Relaxed surfaces of NiSb2 (Pnnm)

Miller indices refer to the conventional cell with roughly a = 5.2 Å, b = 6.3 Å, c = 3.8 Å. A slab's termination, or an adsorbate's site, needn't be the most stable one. Unless it was free, the lattice is the bulk crystal's, which may come from another functional.

A (101) slab with CO added as an adsorbate (CNi6OSb12), relaxed in RPBE with the first 10 atoms held:
20
Lattice="6.4195 0 0 0 6.5807 0 0 0 21.9615" pbc="T T F"
Sb 5.46 0.879 6.13
Sb 4.17 4.169 6.13
Ni 6.372 3.111 6.967
Ni 3.257 6.402 6.967
Sb 2.345 2.169 7.224
Sb 0.865 5.46 7.224
Sb 5.48 2.349 9.16
Sb 4.149 5.639 9.16
Ni 3.21 1.387 9.731
Ni 0 4.677 9.731
Sb 2.264 3.728 10.334
Sb 0.917 0.414 10.501
Sb 4.116 1.113 12.218
Sb 5.664 4.317 12.238
Ni 3.269 3.477 12.605
Ni 0.07 0.188 12.956
Sb 2.421 5.69 13.47
Sb 1.119 2.576 13.622
C 5.981 0.03 14.678
O 5.664 6.493 15.786
